Relaxed surfaces of CGaCr3 (Cmcm)

Miller indices refer to the conventional cell with roughly a = 2.9 Å, b = 10.1 Å, c = 7.9 Å. A slab's termination, or an adsorbate's site, needn't be the most stable one. Unless it was free, the lattice is the bulk crystal's, which may come from another functional.

A (130) slab (20 C, 60 Cr and 20 Ga atoms), relaxed in r2SCAN:
100
Lattice="8.1748 0 0 0 13.2869 0 0 0 24.0273" pbc="T T F"
Ga 6.131 3.832 7.121
Ga 6.131 10.476 7.121
C 0.015 -0.001 7.533
C 4.072 -0.001 7.533
Cr 4.33 1.96 7.504
Cr 7.932 1.96 7.504
C 0.015 6.643 7.533
C 4.072 6.643 7.533
Cr 4.33 8.604 7.504
Cr 7.932 8.604 7.504
Cr 6.131 6.486 7.604
Cr 6.131 13.13 7.604
Cr 2.044 0.286 7.86
Ga 2.044 2.954 7.928
Cr 0.203 4.779 7.894
Cr 3.884 4.779 7.894
Cr 2.044 6.929 7.86
Ga 2.044 9.598 7.928
Cr 0.203 11.422 7.894
Cr 3.884 11.422 7.894
Ga 6.131 1.986 9.347
Ga 6.131 8.63 9.347
Cr 4.334 0.115 9.625
Cr 7.928 0.115 9.625
Cr 4.334 6.758 9.625
Cr 7.928 6.758 9.625
Cr 6.131 4.656 9.73
Cr 6.131 11.3 9.73
C 4.09 4.81 9.813
C 8.172 4.81 9.813
C 4.09 11.454 9.813
C 8.172 11.454 9.813
Cr 2.044 4.966 9.93
Cr 2.044 11.609 9.93
Cr 0.261 2.867 10.053
Cr 3.826 2.867 10.053
Cr 0.261 9.51 10.053
Cr 3.826 9.51 10.053
Ga 2.044 1.012 10.371
Ga 2.044 7.655 10.371
Ga 6.131 0.135 11.54
Ga 6.131 6.779 11.54
Cr 4.316 4.896 11.767
Cr 7.946 4.896 11.767
Cr 4.316 11.539 11.767
Cr 7.946 11.539 11.767
Cr 6.131 2.818 11.877
Cr 6.131 9.462 11.877
C 0 2.98 12.014
C 4.087 2.98 12.014
C 0 9.624 12.014
C 4.087 9.624 12.014
Cr 2.044 3.143 12.15
Cr 2.044 9.786 12.15
Cr 0.229 1.065 12.261
Cr 3.859 1.065 12.261
Cr 0.229 7.709 12.261
Cr 3.859 7.709 12.261
Ga 2.044 5.826 12.487
Ga 2.044 12.469 12.487
Ga 6.131 4.949 13.656
Ga 6.131 11.592 13.656
Cr 4.349 3.094 13.975
Cr 7.913 3.094 13.975
Cr 4.349 9.737 13.975
Cr 7.913 9.737 13.975
Cr 6.131 0.995 14.097
Cr 6.131 7.639 14.097
C 0.003 1.151 14.215
C 4.084 1.151 14.215
C 0.003 7.794 14.215
C 4.084 7.794 14.215
Cr 2.044 1.304 14.297
Cr 2.044 7.948 14.297
Cr 0.247 5.846 14.403
Cr 3.84 5.846 14.403
Cr 0.247 12.49 14.403
Cr 3.84 12.49 14.403
Ga 2.044 3.975 14.68
Ga 2.044 10.618 14.68
Cr 4.291 1.182 16.133
Cr 7.972 1.182 16.133
Ga 6.131 3.007 16.1
Cr 4.291 7.825 16.133
Cr 7.972 7.825 16.133
Ga 6.131 9.65 16.1
Cr 6.131 5.675 16.167
Cr 6.131 12.319 16.167
Cr 2.044 6.118 16.424
Cr 2.044 12.762 16.424
Cr 0.242 4.001 16.524
Cr 3.845 4.001 16.524
C 4.103 5.962 16.494
C 8.16 5.962 16.494
Cr 0.242 10.644 16.524
Cr 3.845 10.644 16.524
C 4.103 12.605 16.494
C 8.16 12.605 16.494
Ga 2.044 2.129 16.907
Ga 2.044 8.772 16.907

A (001) slab (8 C, 24 Cr and 8 Ga atoms), relaxed in r2SCAN with the first 20 atoms held:
40
Lattice="2.8481 0 0 0 10.1753 0 0 0 28.8351" pbc="T T F"
Cr 0 0.217 11.227
Ga 1.424 2.491 11.227
Cr 1.424 5.304 11.227
Ga 0 7.579 11.227
Cr 0 3.763 13.022
Cr 1.424 8.851 13.022
C 0 0 13.271
C 1.424 5.088 13.271
Cr 1.424 1.324 13.52
Cr 0 6.412 13.52
Ga 0 2.597 15.315
Cr 1.424 4.871 15.315
Ga 1.424 7.684 15.315
Cr 0 9.959 15.315
Cr 1.424 1.324 17.109
Cr 0 6.412 17.109
C 0 0 17.358
C 1.424 5.088 17.358
Cr 0 3.763 17.608
Cr 1.424 8.851 17.608
Ga 0 2.547 7.012
Ga 1.424 7.634 7.012
Cr 1.424 4.81 7.08
Cr 0 9.898 7.08
Cr 1.424 1.306 8.926
Cr 0 6.393 8.926
C 1.424 5.063 9.191
C 0 10.15 9.191
Cr 0 3.734 9.39
Cr 1.424 8.822 9.39
Cr 0 0.179 19.441
Ga 1.424 2.504 19.401
Cr 1.424 5.266 19.441
Ga 0 7.591 19.401
Cr 0 3.741 21.273
Cr 1.424 8.829 21.273
Cr 1.424 1.327 21.632
C 1.424 5.073 21.625
Cr 0 6.414 21.632
C 0 10.16 21.625

A (011) slab (8 C, 24 Cr and 8 Ga atoms), relaxed in r2SCAN:
40
Lattice="2.8481 0 0 0 13.0524 0 0 0 26.7545" pbc="T T F"
Cr 1.424 5.053 7.155
Cr 0 7.371 7.566
Cr 1.424 1.234 8.246
Ga 0 3.308 8.477
Ga 0 9.749 8.527
C 0 12.983 8.52
C 1.424 6.543 8.634
Cr 1.424 11.855 9.232
Cr 0 5.635 9.649
Cr 1.424 7.983 10.077
Cr 0 1.077 10.35
Cr 1.424 3.459 10.723
Cr 0 10.26 11.096
C 0 2.566 11.744
Ga 1.424 5.793 11.829
C 1.424 9.099 11.775
Ga 1.424 12.362 11.77
Cr 0 7.911 12.411
Cr 1.424 1.687 12.782
Cr 0 4 13.229
Cr 1.424 10.21 13.52
Cr 0 12.523 13.967
Cr 1.424 6.299 14.338
Ga 0 8.417 14.92
Ga 0 1.848 14.98
C 0 5.111 14.974
C 1.424 11.643 15.005
Cr 1.424 3.95 15.653
Cr 0 10.75 16.027
Cr 1.424 0.08 16.4
Cr 0 6.227 16.672
Cr 1.424 8.575 17.1
Cr 0 2.355 17.518
C 0 7.667 18.116
C 1.424 1.227 18.23
Ga 1.424 4.461 18.222
Ga 1.424 10.902 18.273
Cr 0 12.976 18.505
Cr 1.424 6.838 19.183
Cr 0 9.157 19.593
